Relaxed structures: WPt8

Films of WPt8 with (001) faces were cut to different thicknesses. Each has the bulk's composition, and bare surfaces. The in-plane lattice was held at the bulk's, and all atoms relaxed.

The (001) surface of WPt8 (I4/mmm), 3.9 Å film, relaxed in r2SCAN:
18
Lattice="8.3825 0 0 0 8.3825 0 0 0 14.9464" pbc="T T F"
Pt 1.553 1.553 6.221
Pt 6.829 1.553 6.221
Pt 1.553 6.829 6.221
Pt 6.829 6.829 6.221
Pt 4.191 1.708 6.706
Pt 1.708 4.191 6.706
Pt 6.675 4.191 6.706
Pt 4.191 6.675 6.706
W 4.191 4.191 7.4
W 0 0 7.546
Pt 2.483 0 8.24
Pt 5.899 0 8.24
Pt 0 2.483 8.24
Pt 0 5.899 8.24
Pt 2.638 2.638 8.725
Pt 5.745 2.638 8.725
Pt 2.638 5.745 8.725
Pt 5.745 5.745 8.725

The (001) surface of WPt8 (I4/mmm), 3.9 Å film, relaxed in PBEsol:
18
Lattice="8.3343 0 0 0 8.3343 0 0 0 14.9464" pbc="T T F"
Pt 1.518 1.518 6.277
Pt 6.816 1.518 6.277
Pt 1.518 6.816 6.277
Pt 6.816 6.816 6.277
Pt 4.167 1.649 6.681
Pt 1.649 4.167 6.681
Pt 6.685 4.167 6.681
Pt 4.167 6.685 6.681
W 4.167 4.167 7.287
W 0 0 7.659
Pt 2.518 0 8.265
Pt 5.816 0 8.265
Pt 0 2.518 8.265
Pt 0 5.816 8.265
Pt 2.649 2.649 8.67
Pt 5.685 2.649 8.67
Pt 2.649 5.685 8.67
Pt 5.685 5.685 8.67

The (001) surface of WPt8 (I4/mmm), 5.8 Å film, relaxed in r2SCAN:
27
Lattice="8.3825 0 0 0 8.3825 0 0 0 16.8928" pbc="T T F"
Pt 1.362 1.362 6.527
Pt 7.021 1.362 6.527
Pt 4.191 1.539 6.515
Pt 1.539 4.191 6.515
Pt 6.844 4.191 6.515
Pt 4.191 6.844 6.515
Pt 1.362 7.021 6.527
Pt 7.021 7.021 6.527
W 4.191 4.191 6.667
W 0 0 8.446
Pt 2.771 0 8.446
Pt 5.612 0 8.446
Pt 0 2.771 8.446
Pt 2.808 2.808 8.446
Pt 5.574 2.808 8.446
Pt 0 5.612 8.446
Pt 2.808 5.574 8.446
Pt 5.574 5.574 8.446
W 4.191 4.191 10.226
Pt 1.362 1.362 10.366
Pt 7.021 1.362 10.366
Pt 4.191 1.539 10.378
Pt 1.539 4.191 10.378
Pt 6.844 4.191 10.378
Pt 4.191 6.844 10.378
Pt 1.362 7.021 10.366
Pt 7.021 7.021 10.366

The (001) surface of WPt8 (I4/mmm), 5.8 Å film, relaxed in PBEsol:
27
Lattice="8.3343 0 0 0 8.3343 0 0 0 16.8928" pbc="T T F"
Pt 1.362 1.362 6.537
Pt 6.972 1.362 6.537
Pt 4.167 1.49 6.542
Pt 1.49 4.167 6.542
Pt 6.844 4.167 6.542
Pt 4.167 6.844 6.542
Pt 1.362 6.972 6.537
Pt 6.972 6.972 6.537
W 4.167 4.167 6.658
W 0 0 8.446
Pt 2.747 0 8.446
Pt 5.588 0 8.446
Pt 0 2.747 8.446
Pt 2.796 2.796 8.446
Pt 5.538 2.796 8.446
Pt 2.796 5.538 8.446
Pt 5.538 5.538 8.446
Pt 0 5.588 8.446
W 4.167 4.167 10.235
Pt 1.362 1.362 10.355
Pt 6.972 1.362 10.355
Pt 4.167 1.49 10.351
Pt 1.49 4.167 10.351
Pt 6.844 4.167 10.351
Pt 4.167 6.844 10.351
Pt 1.362 6.972 10.355
Pt 6.972 6.972 10.355

The (001) surface of WPt8 (I4/mmm), 7.8 Å film, relaxed in r2SCAN:
36
Lattice="8.3825 0 0 0 8.3825 0 0 0 18.8392" pbc="T T F"
Pt 1.4 1.4 6.487
Pt 6.983 1.4 6.487
Pt 4.191 1.582 6.52
Pt 1.582 4.191 6.52
Pt 6.801 4.191 6.52
Pt 4.191 6.801 6.52
Pt 1.4 6.983 6.487
Pt 6.983 6.983 6.487
W 4.191 4.191 6.724
W 0 0 8.199
Pt 2.776 0 8.395
Pt 5.606 0 8.395
Pt 0 2.776 8.395
Pt 0 5.606 8.395
Pt 2.836 2.836 8.518
Pt 5.546 2.836 8.518
Pt 2.836 5.546 8.518
Pt 5.546 5.546 8.518
Pt 1.355 1.355 10.321
Pt 7.028 1.355 10.321
Pt 1.355 7.028 10.321
Pt 7.028 7.028 10.321
Pt 4.191 1.415 10.444
Pt 1.415 4.191 10.444
Pt 6.968 4.191 10.444
Pt 4.191 6.968 10.444
W 4.191 4.191 10.64
W 0 0 12.115
Pt 2.609 0 12.32
Pt 5.773 0 12.32
Pt 0 2.609 12.32
Pt 0 5.773 12.32
Pt 2.791 2.791 12.352
Pt 5.591 2.791 12.352
Pt 2.791 5.591 12.352
Pt 5.591 5.591 12.352

The (001) surface of WPt8 (I4/mmm), 7.8 Å film, relaxed in PBEsol:
36
Lattice="8.3343 0 0 0 8.3343 0 0 0 18.8392" pbc="T T F"
Pt 1.395 1.395 6.512
Pt 6.939 1.395 6.512
Pt 4.167 1.533 6.546
Pt 1.533 4.167 6.546
Pt 6.801 4.167 6.546
Pt 4.167 6.801 6.546
Pt 1.395 6.939 6.512
Pt 6.939 6.939 6.512
W 4.167 4.167 6.711
W 0 0 8.237
Pt 2.756 0 8.412
Pt 5.579 0 8.412
Pt 0 2.756 8.412
Pt 0 5.579 8.412
Pt 2.818 2.818 8.506
Pt 5.517 2.818 8.506
Pt 2.818 5.517 8.506
Pt 5.517 5.517 8.506
Pt 1.35 1.35 10.333
Pt 6.985 1.35 10.333
Pt 1.35 6.985 10.333
Pt 6.985 6.985 10.333
Pt 4.167 1.412 10.427
Pt 1.412 4.167 10.427
Pt 6.923 4.167 10.427
Pt 4.167 6.923 10.427
W 4.167 4.167 10.602
W 0 0 12.128
Pt 2.634 0 12.293
Pt 5.7 0 12.293
Pt 0 2.634 12.293
Pt 2.772 2.772 12.327
Pt 5.562 2.772 12.327
Pt 2.772 5.562 12.327
Pt 5.562 5.562 12.327
Pt 0 5.7 12.293
